Relaxed crystal structures

CoRhZrTe6 (P-31c), relaxed in r2SCAN+rVV10:
{"group": "P-31c", "cell": {"a": 6.399, "c": 13.685}, "sites": [["Co", "2c", "1/3", "2/3", 0.25], ["Rh", "2a", 0, 0, 0.25], ["Zr", "2d", "2/3", "1/3", 0.25], ["Te", "12i", 0.0376, 0.3443, 0.1285]]}

CoRhZrTe6 (P3m1), relaxed in r2SCAN+rVV10:
{"group": "P3m1", "cell": {"a": 3.878, "c": 17.657}, "sites": [["Zr", "1a", 0, 0, 0], ["Co", "1a", 0, 0, 0.3432], ["Rh", "1a", 0, 0, 0.65], ["Te", "1b", "1/3", "2/3", 0.1033], ["Te", "1c", "2/3", "1/3", 0.273], ["Te", "1b", "1/3", "2/3", 0.4141], ["Te", "1c", "2/3", "1/3", 0.5701], ["Te", "1b", "1/3", "2/3", 0.7284], ["Te", "1c", "2/3", "1/3", 0.8969]]}

CoRhZrTe6 (Cm), relaxed in r2SCAN+rVV10:
{"group": "Cm", "cell": {"a": 16.811, "b": 3.885, "c": 7.208, "beta": 90.97}, "sites": [["Co", "2a", 0, 0, 0], ["Rh", "2a", 0.1779, 0.5, 0.6323], ["Zr", "2a", 0.332, 0, 0.4985], ["Te", "2a", 0.0944, 0, 0.4763], ["Te", "2a", 0.0942, 0.5, 0.9486], ["Te", "2a", 0.2574, 0, 0.833], ["Te", "2a", 0.2481, 0.5, 0.2916], ["Te", "2a", 0.4459, 0.5, 0.6687], ["Te", "2a", 0.4304, 0, 0.1569]]}

CoRh2Te6 (C2/m), relaxed in r2SCAN+rVV10:
{"group": "C2/m", "cell": {"a": 17.104, "b": 3.94, "c": 6.31, "beta": 97.95}, "sites": [["Co", "2a", 0, 0, 0], ["Rh", "4i", 0.152, 0.5, 0.5571], ["Te", "4i", 0.0666, 0, 0.3827], ["Te", "4i", 0.0873, 0.5, 0.9122], ["Te", "4i", 0.2482, 0, 0.7294]]}

CoRhZrTe6 (Cm), relaxed in r2SCAN+rVV10:
{"group": "Cm", "cell": {"a": 18.865, "b": 3.857, "c": 8.499, "beta": 131.08}, "sites": [["Zr", "2a", 0, 0, 0], ["Rh", "2a", 0.8515, 0.5, -0.0148], ["Co", "2a", 0.6751, 0, 0.0078], ["Te", "2a", 0.0406, 0.5, 0.2963], ["Te", "2a", 0.8501, 0, 0.1963], ["Te", "2a", 0.7036, 0.5, 0.2406], ["Te", "2a", 0.8049, 0, 0.7095], ["Te", "2a", 0.6718, 0.5, 0.8072], ["Te", "2a", 0.4923, 0, 0.7313]]}

CoRhZrTe6 (C2/m), relaxed in r2SCAN+rVV10:
{"group": "I2/m", "cell": {"a": 19.603, "b": 3.858, "c": 12.346, "beta": 93.34}, "sites": [["Zr", "4i", 0.3418, 0.5, 0.2538], ["Rh", "4i", 0.4872, 0, 0.2419], ["Co", "4i", 0.6641, 0.5, 0.2464], ["Te", "4i", 0.2748, 0, 0.1062], ["Te", "4i", 0.3984, 0, 0.4027], ["Te", "4i", 0.4421, 0.5, 0.1045], ["Te", "4i", 0.5556, 0.5, 0.3479], ["Te", "4i", 0.6049, 0, 0.1446], ["Te", "4i", 0.7249, 0, 0.3494]]}

CoRhZrTe6 (Pm), relaxed in r2SCAN+rVV10:
{"group": "Pm", "cell": {"a": 6.469, "b": 3.834, "c": 18.885, "beta": 89.89}, "sites": [["Zr", "1a", 0.0004, 0, 0.0027], ["Rh", "1b", 0.415, 0.5, 0.9953], ["Te", "1b", 0.1324, 0.5, 0.1025], ["Te", "1a", 0.3073, 0, 0.9012], ["Te", "1a", 0.5932, 0, 0.0733], ["Te", "1b", 0.7678, 0.5, 0.9157], ["Zr", "1b", 0.0528, 0.5, 0.3563], ["Rh", "1a", 0.6426, 0, 0.352], ["Te", "1a", 0.9297, 0, 0.4573], ["Te", "1b", 0.746, 0.5, 0.2557], ["Te", "1b", 0.4608, 0.5, 0.4287], ["Te", "1a", 0.2914, 0, 0.2735], ["Co", "1a", 0.5972, 0, 0.676], ["Co", "1b", 0.1022, 0.5, 0.6725], ["Te", "1b", 0.7592, 0.5, 0.6085], ["Te", "1a", 0.2674, 0, 0.6038], ["Te", "1b", 0.4342, 0.5, 0.7433], ["Te", "1a", 0.9377, 0, 0.7423]]}

CoRhZrTe6 (P-3m1), relaxed in r2SCAN+rVV10:
{"group": "P-3m1", "cell": {"a": 3.881, "c": 141.194}, "sites": [["Zr", "2c", 0, 0, 0.0242], ["Zr", "2c", 0, 0, 0.0726], ["Zr", "2c", 0, 0, 0.121], ["Zr", "2c", 0, 0, 0.1692], ["Co", "2c", 0, 0, 0.2119], ["Co", "2c", 0, 0, 0.2498], ["Co", "2c", 0, 0, 0.2877], ["Co", "2c", 0, 0, 0.3256], ["Rh", "2c", 0, 0, 0.364], ["Rh", "2c", 0, 0, 0.4029], ["Rh", "2c", 0, 0, 0.4417], ["Rh", "2c", 0, 0, 0.4806], ["Te", "2d", "1/3", "2/3", 0.0371], ["Te", "2d", "2/3", "1/3", 0.0113], ["Te", "2d", "1/3", "2/3", 0.0855], ["Te", "2d", "2/3", "1/3", 0.0598], ["Te", "2d", "1/3", "2/3", 0.1339], ["Te", "2d", "2/3", "1/3", 0.1081], ["Te", "2d", "1/3", "2/3", 0.1821], ["Te", "2d", "2/3", "1/3", 0.1564], ["Te", "2d", "1/3", "2/3", 0.2209], ["Te", "2d", "2/3", "1/3", 0.2033], ["Te", "2d", "1/3", "2/3", 0.2587], ["Te", "2d", "2/3", "1/3", 0.2409], ["Te", "2d", "1/3", "2/3", 0.2966], ["Te", "2d", "2/3", "1/3", 0.2788], ["Te", "2d", "1/3", "2/3", 0.3344], ["Te", "2d", "2/3", "1/3", 0.3167], ["Te", "2d", "1/3", "2/3", 0.3739], ["Te", "2d", "2/3", "1/3", 0.3541], ["Te", "2d", "1/3", "2/3", 0.4128], ["Te", "2d", "2/3", "1/3", 0.393], ["Te", "2d", "1/3", "2/3", 0.4516], ["Te", "2d", "2/3", "1/3", 0.4318], ["Te", "2d", "1/3", "2/3", 0.4905], ["Te", "2d", "2/3", "1/3", 0.4707]]}

CoRhZrTe6 (Cm), relaxed in r2SCAN+rVV10:
{"group": "Cm", "cell": {"a": 17.491, "b": 3.882, "c": 7.036, "beta": 99.35}, "sites": [["Zr", "2a", 0, 0, 0], ["Rh", "2a", 0.1619, 0.5, 0.5652], ["Co", "2a", 0.3436, 0, 0.437], ["Te", "2a", 0.0722, 0, 0.4031], ["Te", "2a", 0.1024, 0.5, 0.8908], ["Te", "2a", 0.2596, 0, 0.6977], ["Te", "2a", 0.2522, 0.5, 0.3025], ["Te", "2a", 0.4272, 0.5, 0.5916], ["Te", "2a", 0.4006, 0, 0.124]]}

CoRhZrTe6 (P21/m), relaxed in r2SCAN+rVV10:
{"group": "P2_1/m", "cell": {"a": 72.029, "b": 3.968, "c": 6.406, "beta": 89.67}, "sites": [["Zr", "2e", 0.0243, 0.25, 0.0005], ["Zr", "2e", 0.0729, 0.75, 0.0018], ["Zr", "2e", 0.1216, 0.25, 1.002], ["Zr", "2e", 0.1699, 0.75, 1.0045], ["Rh", "2e", 0.2161, 0.25, 0.9036], ["Rh", "2e", 0.3245, 0.75, 0.4139], ["Rh", "2e", 0.3695, 0.25, 0.6081], ["Rh", "2e", 0.4775, 0.75, 0.1008], ["Co", "2e", 0.2539, 0.75, 0.4221], ["Co", "2e", 0.288, 0.25, 0.9201], ["Co", "2e", 0.4059, 0.75, 0.102], ["Co", "2e", 0.4411, 0.25, 0.5997], ["Te", "2e", 0.9919, 0.25, 0.2718], ["Te", "2e", 0.0404, 0.75, 0.2729], ["Te", "2e", 0.0567, 0.25, 0.7293], ["Te", "2e", 0.089, 0.25, 0.2734], ["Te", "2e", 0.1052, 0.75, 0.7303], ["Te", "2e", 0.1376, 0.75, 0.2752], ["Te", "2e", 0.1534, 0.25, 0.7276], ["Te", "2e", 0.1904, 0.25, 0.2302], ["Te", "2e", 0.1985, 0.75, 0.6988], ["Te", "2e", 0.2355, 0.75, 1.0609], ["Te", "2e", 0.2331, 0.25, 0.5352], ["Te", "2e", 0.268, 0.75, 0.7842], ["Te", "2e", 0.273, 0.25, 0.2807], ["Te", "2e", 0.3046, 0.25, 0.5573], ["Te", "2e", 0.309, 0.75, 0.0395], ["Te", "2e", 0.347, 0.25, 0.2824], ["Te", "2e", 0.3471, 0.75, 0.7388], ["Te", "2e", 0.3894, 0.75, 0.4661], ["Te", "2e", 0.385, 0.25, 0.9817], ["Te", "2e", 0.4213, 0.75, 0.7401], ["Te", "2e", 0.4257, 0.25, 0.2399], ["Te", "2e", 0.4576, 0.25, 0.9616], ["Te", "2e", 0.462, 0.75, 0.4765], ["Te", "2e", 0.5, 0.25, 0.2282]]}

CoRhZrTe6 (Pm), relaxed in r2SCAN+rVV10:
{"group": "Pm", "cell": {"a": 71.458, "b": 3.983, "c": 6.452, "beta": 89.89}, "sites": [["Zr", "1a", 0.0245, 0, 0.0005], ["Zr", "1b", 0.0732, 0.5, 0.0019], ["Zr", "1a", 0.122, 0, 0.0017], ["Zr", "1b", 0.1701, 0.5, 0.0128], ["Zr", "1b", 0.9757, 0.5, 0.9995], ["Zr", "1a", 0.9269, 0, 0.9978], ["Zr", "1b", 0.878, 0.5, 0.9968], ["Zr", "1a", 0.8294, 0, 0.9946], ["Rh", "1a", 0.2196, 0, 0.9107], ["Rh", "1b", 0.2576, 0.5, 0.4275], ["Rh", "1a", 0.2932, 0, 0.9264], ["Rh", "1b", 0.3306, 0.5, 0.4199], ["Rh", "1a", 0.3772, 0, 0.5952], ["Rh", "1b", 0.4146, 0.5, 0.0872], ["Rh", "1a", 0.4515, 0, 0.5903], ["Rh", "1b", 0.7833, 0.5, 0.0988], ["Co", "1b", 0.4891, 0.5, 0.0851], ["Co", "1a", 0.5264, 0, 0.586], ["Co", "1b", 0.5632, 0.5, 0.086], ["Co", "1a", 0.6, 0, 0.5852], ["Co", "1b", 0.6367, 0.5, 0.0835], ["Co", "1a", 0.6735, 0, 0.5831], ["Co", "1b", 0.7104, 0.5, 0.0843], ["Co", "1a", 0.7456, 0, 0.5774], ["Te", "1a", 0.992, 0, 0.2706], ["Te", "1b", 0.0408, 0.5, 0.2718], ["Te", "1a", 0.057, 0, 0.7304], ["Te", "1a", 0.0896, 0, 0.2722], ["Te", "1b", 0.1059, 0.5, 0.7318], ["Te", "1b", 0.1382, 0.5, 0.2778], ["Te", "1a", 0.1545, 0, 0.7322], ["Te", "1a", 0.1924, 0, 0.2211], ["Te", "1b", 0.2008, 0.5, 0.7187], ["Te", "1b", 0.2389, 0.5, 0.0651], ["Te", "1a", 0.2348, 0, 0.5372], ["Te", "1b", 0.0083, 0.5, 0.7294], ["Te", "1a", 0.9595, 0, 0.7283], ["Te", "1b", 0.9433, 0.5, 0.2692], ["Te", "1b", 0.9108, 0.5, 0.7274], ["Te", "1a", 0.8944, 0, 0.2675], ["Te", "1a", 0.8618, 0, 0.7253], ["Te", "1b", 0.8461, 0.5, 0.2699], ["Te", "1b", 0.8088, 0.5, 0.7716], ["Te", "1a", 0.801, 0, 0.3012], ["Te", "1a", 0.7636, 0, 0.9424], ["Te", "1b", 0.7664, 0.5, 0.4663], ["Te", "1b", 0.2717, 0.5, 0.7977], ["Te", "1a", 0.2784, 0, 0.2942], ["Te", "1a", 0.3106, 0, 0.5603], ["Te", "1b", 0.316, 0.5, 0.0434], ["Te", "1a", 0.353, 0, 0.2833], ["Te", "1b", 0.3549, 0.5, 0.7319], ["Te", "1b", 0.3972, 0.5, 0.4551], ["Te", "1a", 0.3919, 0, 0.9705], ["Te", "1b", 0.4301, 0.5, 0.7204], ["Te", "1a", 0.4358, 0, 0.2175], ["Te", "1a", 0.4689, 0, 0.9541], ["Te", "1b", 0.4735, 0.5, 0.4537], ["Te", "1b", 0.506, 0.5, 0.723], ["Te", "1a", 0.5103, 0, 0.2216], ["Te", "1a", 0.5427, 0, 0.9511], ["Te", "1b", 0.5471, 0.5, 0.4509], ["Te", "1b", 0.5794, 0.5, 0.7202], ["Te", "1a", 0.5838, 0, 0.2205], ["Te", "1a", 0.6162, 0, 0.9496], ["Te", "1b", 0.6205, 0.5, 0.4495], ["Te", "1b", 0.653, 0.5, 0.7184], ["Te", "1a", 0.6573, 0, 0.2184], ["Te", "1a", 0.6898, 0, 0.9499], ["Te", "1b", 0.6939, 0.5, 0.447], ["Te", "1b", 0.7262, 0.5, 0.7165], ["Te", "1a", 0.7311, 0, 0.2184]]}

CoRhZrTe6 (Pm), no spin, relaxed in r2SCAN+rVV10:
{"group": "Pm", "cell": {"a": 71.615, "b": 3.967, "c": 6.4, "beta": 89.8}, "sites": [["Zr", "1a", 0.0245, 0, 0.0005], ["Zr", "1b", 0.0732, 0.5, 0.0018], ["Zr", "1a", 0.1221, 0, 0.0017], ["Zr", "1b", 0.1701, 0.5, 0.0139], ["Zr", "1b", 0.9758, 0.5, 0.9997], ["Zr", "1a", 0.927, 0, 0.9984], ["Zr", "1b", 0.8781, 0.5, 0.998], ["Zr", "1a", 0.8297, 0, 0.99], ["Rh", "1a", 0.22, 0, 0.9132], ["Rh", "1b", 0.2582, 0.5, 0.4292], ["Rh", "1a", 0.2937, 0, 0.9271], ["Rh", "1b", 0.3313, 0.5, 0.4191], ["Rh", "1a", 0.3781, 0, 0.5917], ["Rh", "1b", 0.4157, 0.5, 0.0832], ["Rh", "1a", 0.4527, 0, 0.5829], ["Rh", "1b", 0.7816, 0.5, 0.0863], ["Co", "1b", 0.4902, 0.5, 0.0857], ["Co", "1a", 0.527, 0, 0.5813], ["Co", "1b", 0.5637, 0.5, 0.0804], ["Co", "1a", 0.6, 0, 0.5796], ["Co", "1b", 0.6364, 0.5, 0.0784], ["Co", "1a", 0.673, 0, 0.5779], ["Co", "1b", 0.7096, 0.5, 0.0718], ["Co", "1a", 0.744, 0, 0.5691], ["Te", "1a", 0.992, 0, 0.2725], ["Te", "1b", 0.0408, 0.5, 0.2735], ["Te", "1a", 0.057, 0, 0.7286], ["Te", "1a", 0.0896, 0, 0.2738], ["Te", "1b", 0.1059, 0.5, 0.7301], ["Te", "1b", 0.1382, 0.5, 0.2798], ["Te", "1a", 0.1546, 0, 0.7311], ["Te", "1a", 0.1925, 0, 0.2232], ["Te", "1b", 0.2011, 0.5, 0.7202], ["Te", "1b", 0.2394, 0.5, 0.067], ["Te", "1a", 0.2351, 0, 0.5378], ["Te", "1b", 0.0082, 0.5, 0.7277], ["Te", "1a", 0.9595, 0, 0.7269], ["Te", "1b", 0.9432, 0.5, 0.2714], ["Te", "1b", 0.9107, 0.5, 0.7264], ["Te", "1a", 0.8944, 0, 0.2699], ["Te", "1a", 0.8619, 0, 0.7221], ["Te", "1b", 0.8458, 0.5, 0.2699], ["Te", "1b", 0.8083, 0.5, 0.7694], ["Te", "1a", 0.7997, 0, 0.2875], ["Te", "1a", 0.7623, 0, 0.9267], ["Te", "1b", 0.7651, 0.5, 0.4573], ["Te", "1b", 0.2723, 0.5, 0.7998], ["Te", "1a", 0.279, 0, 0.2965], ["Te", "1a", 0.3113, 0, 0.5607], ["Te", "1b", 0.3166, 0.5, 0.0422], ["Te", "1a", 0.3537, 0, 0.2791], ["Te", "1b", 0.3558, 0.5, 0.7307], ["Te", "1b", 0.3982, 0.5, 0.4514], ["Te", "1a", 0.3929, 0, 0.9677], ["Te", "1b", 0.4312, 0.5, 0.7154], ["Te", "1a", 0.4369, 0, 0.2127], ["Te", "1a", 0.4706, 0, 0.9499], ["Te", "1b", 0.4747, 0.5, 0.4444], ["Te", "1b", 0.5075, 0.5, 0.7256], ["Te", "1a", 0.5104, 0, 0.2228], ["Te", "1a", 0.5439, 0, 0.9413], ["Te", "1b", 0.5469, 0.5, 0.4411], ["Te", "1b", 0.5802, 0.5, 0.7195], ["Te", "1a", 0.5834, 0, 0.2201], ["Te", "1a", 0.6165, 0, 0.9394], ["Te", "1b", 0.6198, 0.5, 0.4396], ["Te", "1b", 0.653, 0.5, 0.717], ["Te", "1a", 0.6561, 0, 0.217], ["Te", "1a", 0.6893, 0, 0.9377], ["Te", "1b", 0.6926, 0.5, 0.4332], ["Te", "1b", 0.7251, 0.5, 0.7094], ["Te", "1a", 0.7297, 0, 0.2086]]}

CoRhZrTe6 (P-31m), relaxed in r2SCAN+rVV10:
{"group": "P-31m", "cell": {"a": 6.733, "c": 35.132}, "sites": [["Co", "2e", 0, 0, 0.0771], ["Co", "4h", "1/3", "2/3", 0.231], ["Rh", "2e", 0, 0, 0.2311], ["Rh", "4h", "1/3", "2/3", 0.0771], ["Zr", "2e", 0, 0, 0.4037], ["Zr", "4h", "1/3", "2/3", 0.4036], ["Te", "6k", 0.3219, 0, 0.0391], ["Te", "6k", 0.3224, 0, 0.8847], ["Te", "6k", 0.3332, 0, 0.3517], ["Te", "6k", 0.3334, 0, 0.5449], ["Te", "6k", 0.3446, 0, 0.194], ["Te", "6k", 0.3446, 0, 0.733]]}
